Relaxed structures: Fm-3m Cu(110) on R-3m NiBr2(0001)

5 cells of Cu(110) on 4 of NiBr2(0001), with [001] along [11-20]; the film is strained by +2.1% and +0.0% in the plane and −0.7% along its normal. The learned potential PET-MAD placed the film on the substrate, for up to three pairs of terminations. DFT then relaxed up to 6 Å on each side of the interface, with the rest of the substrate held and the rest of the film rigid, and the same atoms of each slab alone.

The interface (Br24Cu50Ni12), relaxed in r2SCAN+rVV10:
86
Lattice="3.6429 0 0 0 12.6193 0 0 0 43.2" pbc="T T F"
Br 0 0 7.282
Br 1.821 3.155 7.282
Br 0 6.31 7.282
Br 1.821 9.464 7.282
Ni 1.821 1.052 8.701
Ni 0 4.206 8.701
Ni 1.821 7.361 8.701
Ni 0 10.516 8.701
Br 0 2.103 10.12
Br 1.821 5.258 10.12
Br 0 8.413 10.12
Br 1.821 11.568 10.12
Br 1.821 1.052 13.353
Br 0 4.206 13.353
Br 1.821 7.361 13.353
Br 0 10.516 13.353
Ni 0 2.103 14.772
Ni 1.821 5.258 14.772
Ni 0 8.413 14.772
Ni 1.821 11.568 14.772
Br 0 0 16.191
Br 1.821 3.155 16.191
Br 0 6.31 16.191
Br 1.821 9.464 16.191
Br 0.043 2.098 19.55
Br 1.797 5.261 19.574
Br 0.043 8.419 19.609
Br 1.792 11.561 19.585
Ni 3.635 0.004 20.933
Ni 1.848 3.144 20.92
Ni 3.639 6.305 20.951
Ni 1.843 9.471 20.968
Br 1.902 1.077 22.449
Br 3.606 4.191 22.438
Br 1.891 7.336 22.492
Br 3.581 10.535 22.504
Cu 2.802 1.409 24.822
Cu 2.85 3.971 24.827
Cu 2.799 6.511 24.845
Cu 2.835 9.004 24.882
Cu 2.846 11.493 24.852
Cu 1.002 0.158 26.003
Cu 1.006 2.692 25.989
Cu 1.007 5.226 26.002
Cu 0.995 7.746 26.03
Cu 1.02 10.258 26.037
Cu 2.835 1.433 27.243
Cu 2.822 3.951 27.244
Cu 2.832 6.472 27.263
Cu 2.829 9.001 27.288
Cu 2.828 11.532 27.267
Cu 1.012 0.175 28.517
Cu 1.008 2.693 28.508
Cu 1.006 5.212 28.515
Cu 1.013 7.736 28.529
Cu 1.005 10.268 28.531
Cu 2.831 1.434 29.732
Cu 2.831 3.953 29.731
Cu 2.831 6.475 29.74
Cu 2.831 9.003 29.749
Cu 2.831 11.531 29.741
Cu 1.01 0.17 30.997
Cu 1.01 2.694 30.997
Cu 1.01 5.218 30.997
Cu 1.01 7.741 30.997
Cu 1.01 10.265 30.997
Cu 2.831 1.432 32.224
Cu 2.831 3.956 32.224
Cu 2.831 6.479 32.224
Cu 2.831 9.003 32.224
Cu 2.831 11.527 32.224
Cu 1.009 0.171 33.445
Cu 1.009 2.695 33.445
Cu 1.009 5.219 33.445
Cu 1.009 7.743 33.445
Cu 1.009 10.267 33.445
Cu 2.83 1.429 34.741
Cu 2.83 3.953 34.741
Cu 2.83 6.477 34.741
Cu 2.83 9.001 34.741
Cu 2.83 11.525 34.741
Cu 1.008 0.165 35.851
Cu 1.008 2.689 35.851
Cu 1.008 5.213 35.851
Cu 1.008 7.737 35.851
Cu 1.008 10.261 35.851

The strained slab of Fm-3m Cu(110) alone (Cu50), relaxed in r2SCAN+rVV10:
50
Lattice="3.6429 0 0 0 12.6193 0 0 0 24" pbc="T T F"
Cu 2.833 1.432 6.495
Cu 2.833 3.956 6.495
Cu 2.833 6.48 6.495
Cu 2.833 9.004 6.495
Cu 2.833 11.528 6.495
Cu 1.012 0.171 7.596
Cu 1.012 2.695 7.596
Cu 1.012 5.218 7.596
Cu 1.012 7.742 7.596
Cu 1.012 10.266 7.596
Cu 2.833 1.433 8.905
Cu 2.833 3.957 8.905
Cu 2.833 6.481 8.905
Cu 2.833 9.005 8.905
Cu 2.833 11.529 8.905
Cu 1.012 0.172 10.127
Cu 1.012 2.695 10.127
Cu 1.012 5.219 10.127
Cu 1.012 7.743 10.127
Cu 1.012 10.267 10.127
Cu 2.834 1.433 11.37
Cu 2.834 3.957 11.37
Cu 2.834 6.481 11.37
Cu 2.834 9.005 11.37
Cu 2.834 11.529 11.37
Cu 1.012 0.171 12.618
Cu 1.012 2.695 12.618
Cu 1.012 5.219 12.618
Cu 1.012 7.743 12.618
Cu 1.012 10.267 12.618
Cu 2.834 1.433 13.845
Cu 2.834 3.957 13.845
Cu 2.834 6.481 13.845
Cu 2.834 9.005 13.845
Cu 2.834 11.529 13.845
Cu 1.012 0.173 15.066
Cu 1.012 2.697 15.066
Cu 1.012 5.221 15.066
Cu 1.012 7.744 15.066
Cu 1.012 10.268 15.066
Cu 2.832 1.431 16.362
Cu 2.832 3.955 16.362
Cu 2.832 6.479 16.362
Cu 2.832 9.002 16.362
Cu 2.832 11.526 16.362
Cu 1.01 0.167 17.472
Cu 1.01 2.691 17.472
Cu 1.01 5.215 17.472
Cu 1.01 7.738 17.472
Cu 1.01 10.262 17.472
